Relaxed structures: Pnma Nb2C(100) on P-3m1 Ta2C(10-10)

1 cell of Nb2C(100) on 1 of Ta2C(10-10), with [010] along [1-210]; the film is strained by +0.5% and −0.6% in the plane and +0.1% along its normal. The learned potential PET-MAD placed the film on the substrate, for up to three pairs of terminations. DFT then relaxed up to 6 Å on each side of the interface, with the rest of the substrate held and the rest of the film rigid, and the same atoms of each slab alone.

The interface (11 C, 12 Nb and 10 Ta atoms), relaxed in r2SCAN+rVV10:
33
Lattice="3.1026 0 0 0 4.9352 0 0 0 43.2" pbc="T T F"
Ta 1.554 1.325 7.405
C 0.001 0.079 7.985
Ta 1.55 3.771 8.887
Ta 3.101 1.305 9.917
C 1.551 4.931 10.729
Ta 3.101 3.688 11.617
Ta 1.551 1.252 12.544
C 0 0 13.44
Ta 1.551 3.683 14.335
Ta 0 1.246 15.244
C 1.552 4.933 16.137
Ta 0.001 3.676 17.023
Ta 1.552 1.243 17.944
C 0.001 4.921 18.829
Ta 1.552 3.674 19.715
Nb 0.001 1.209 20.668
C 1.552 4.876 21.535
Nb 0.001 3.621 22.411
Nb 1.553 1.154 23.412
C 0.002 2.414 24.289
Nb 1.553 3.679 25.147
Nb 0 1.246 26.141
C 1.555 2.495 27.01
Nb 0.005 3.752 27.883
Nb 1.556 1.285 28.894
C 0.004 0.033 29.768
Nb 1.552 3.722 30.637
Nb 0.005 1.238 31.642
C 1.553 4.926 32.479
Nb 0.001 3.647 33.306
Nb 1.559 1.129 34.399
C 0.006 2.398 35.267
Nb 1.558 3.652 35.847

The slab of P-3m1 Ta2C(10-10) alone (5 C and 10 Ta atoms), relaxed in r2SCAN+rVV10:
15
Lattice="3.1026 0 0 0 4.9352 0 0 0 25.6" pbc="T T F"
Ta 1.554 1.325 6.765
C 0.001 0.079 7.345
Ta 1.55 3.771 8.247
Ta 3.101 1.305 9.277
C 1.551 4.931 10.09
Ta 3.101 3.688 10.977
Ta 1.551 1.252 11.904
C 0 0 12.8
Ta 1.551 3.683 13.695
Ta 0 1.245 14.627
C 1.552 4.93 15.502
Ta 0 3.632 16.348
Ta 1.551 1.157 17.364
C 0 4.87 18.271
Ta 1.552 3.596 18.868

The strained slab of Pnma Nb2C(100) alone (6 C and 12 Nb atoms), relaxed in r2SCAN+rVV10:
18
Lattice="3.1026 0 0 0 4.9352 0 0 0 28" pbc="T T F"
Nb 0.003 1.179 6.457
C 1.554 4.849 7.072
Nb 0.003 3.61 7.945
Nb 1.555 1.152 9.045
C 0.004 2.43 9.883
Nb 1.556 3.678 10.742
Nb 0.002 1.257 11.753
C 1.557 2.507 12.622
Nb 0.007 3.764 13.495
Nb 1.558 1.296 14.506
C 0.006 0.044 15.38
Nb 1.554 3.733 16.249
Nb 0.007 1.249 17.253
C 1.555 0.003 18.091
Nb 0.003 3.659 18.918
Nb 1.561 1.141 20.011
C 0.008 2.41 20.879
Nb 1.56 3.664 21.459

The interface (11 C, 12 Nb and 10 Ta atoms), relaxed in r2SCAN+rVV10:
33
Lattice="3.1026 0 0 0 4.9352 0 0 0 43.2" pbc="T T F"
Ta 1.554 1.325 7.413
C 0.001 0.079 7.993
Ta 1.55 3.771 8.895
Ta 3.101 1.305 9.925
C 1.551 4.931 10.737
Ta 3.101 3.688 11.625
Ta 1.551 1.252 12.552
C 0 0 13.448
Ta 1.551 3.683 14.343
Ta 0.001 1.248 15.252
C 1.552 4.934 16.142
Ta 0.001 3.68 17.032
Ta 1.552 1.249 17.943
C 0.002 4.929 18.834
Ta 1.553 3.685 19.724
Nb 0.002 1.234 20.657
C 1.553 4.909 21.543
Nb 0.002 3.659 22.426
Nb 1.554 1.173 23.397
C 0.003 4.854 24.267
Nb 1.554 3.596 25.139
Nb 0.002 1.132 26.138
C 1.554 2.384 27.015
Nb 0.005 3.63 27.884
Nb 1.553 1.17 28.866
C 0.005 2.42 29.735
Nb 1.558 3.677 30.608
Nb 0.005 1.213 31.625
C 1.555 4.899 32.487
Nb 0.004 3.586 33.287
Nb 1.557 1.092 34.367
C 0.007 4.793 35.249
Nb 1.558 3.53 35.834

The strained slab of Pnma Nb2C(100) alone (6 C and 12 Nb atoms), relaxed in r2SCAN+rVV10:
18
Lattice="3.1026 0 0 0 4.9352 0 0 0 28" pbc="T T F"
Nb 0.01 1.346 6.485
C 1.561 0.081 7.078
Nb 0.01 3.793 7.976
Nb 1.561 1.263 9.055
C 0.01 4.893 9.878
Nb 1.561 3.639 10.741
Nb 0.009 1.174 11.764
C 1.561 2.426 12.64
Nb 0.012 3.672 13.509
Nb 1.559 1.212 14.492
C 0.012 2.462 15.361
Nb 1.565 3.718 16.234
Nb 0.012 1.254 17.251
C 1.562 0.006 18.113
Nb 0.011 3.628 18.913
Nb 1.564 1.134 19.993
C 0.013 4.834 20.875
Nb 1.565 3.571 21.46
